Relaxed crystal structures

Rb2As3 (Fmmm), relaxed in r2SCAN:
{"group": "Fmmm", "cell": {"a": 9.214, "b": 10.146, "c": 15.316}, "sites": [["Rb", "8f", 0.25, 0.25, 0.25], ["Rb", "8h", 0, 0.2352, 0], ["As", "8i", 0, 0, 0.3433], ["As", "16n", 0.2243, 0, 0.422]]}

RbRu2As2 (I4/mmm), relaxed in r2SCAN:
{"group": "I4/mmm", "cell": {"a": 4.055, "c": 13.878}, "sites": [["Rb", "2a", 0, 0, 0], ["Ru", "4d", 0, 0.5, 0.25], ["As", "4e", 0, 0, 0.3449]]}

Rb2PdAs2 (Cmcm), relaxed in r2SCAN:
{"group": "Cmcm", "cell": {"a": 6.781, "b": 14.749, "c": 6.191}, "sites": [["Rb", "4c", 0, 0.4165, 0.25], ["Rb", "4c", 0, 0.7933, 0.25], ["Pd", "4a", 0, 0, 0], ["As", "8g", 0.1772, 0.1068, 0.25]]}

RbZnGaAs2 (I-4m2), relaxed in r2SCAN:
{"group": "I-4m2", "cell": {"a": 4.09, "c": 14.879}, "sites": [["Rb", "2a", 0, 0, 0], ["Zn", "2c", 0, 0.5, 0.25], ["Ga", "2d", 0, 0.5, 0.75], ["As", "4e", 0, 0, 0.3526]]}

RbTiCuAs2 (I-4m2), relaxed in r2SCAN:
{"group": "I-4m2", "cell": {"a": 4.07, "c": 14.573}, "sites": [["Rb", "2a", 0, 0, 0], ["Cu", "2c", 0, 0.5, 0.25], ["Ti", "2d", 0, 0.5, 0.75], ["As", "4e", 0, 0, 0.347]]}

RbMoReAs2 (P-6m2), relaxed in r2SCAN:
{"group": "P-6m2", "cell": {"a": 10.689, "c": 4.421}, "sites": [["Rb", "3k", 0.5239, 0.4761, 0.5], ["Re", "3k", 0.9181, 0.0819, 0.5], ["Mo", "3j", 0.0849, 0.9151, 0], ["As", "3j", 0.8352, 0.1648, 0], ["As", "3k", 0.161, 0.839, 0.5]]}

RbMoReAs2 (Amm2), relaxed in r2SCAN:
{"group": "Amm2", "cell": {"a": 4.428, "b": 10.668, "c": 18.25}, "sites": [["Rb", "4e", 0.5, 0.299, 0.2364], ["Rb", "2a", 0, 0, 0.4609], ["Re", "4e", 0.5, 0.1236, 0.0463], ["Re", "2b", 0.5, 0, 0.9218], ["Mo", "4d", 0, 0.1261, 0.9618], ["Mo", "2a", 0, 0, 0.0914], ["As", "4d", 0, 0.2463, 0.0877], ["As", "2a", 0, 0, 0.8377], ["As", "4e", 0.5, 0.2435, 0.9237], ["As", "2b", 0.5, 0, 0.1683]]}

CsRb2Mo3Re3As6 (Amm2), no spin, relaxed in r2SCAN:
{"group": "Amm2", "cell": {"a": 4.43, "b": 11.018, "c": 18.065}, "sites": [["Rb", "4e", 0.5, 0.2989, 0.2364], ["Cs", "2a", 0, 0, 0.459], ["Re", "4e", 0.5, 0.1197, 0.0479], ["Re", "2b", 0.5, 0, 0.922], ["Mo", "4d", 0, 0.1219, 0.9623], ["Mo", "2a", 0, 0, 0.0934], ["As", "4d", 0, 0.2385, 0.0893], ["As", "2a", 0, 0, 0.8368], ["As", "4e", 0.5, 0.2354, 0.9241], ["As", "2b", 0.5, 0, 0.1714]]}

RbTaNiAs2 (I-4m2), relaxed in r2SCAN:
{"group": "I-4m2", "cell": {"a": 3.947, "c": 15.021}, "sites": [["Rb", "2a", 0, 0, 0], ["Ni", "2c", 0, 0.5, 0.25], ["Ta", "2d", 0, 0.5, 0.75], ["As", "4e", 0, 0, 0.3516]]}
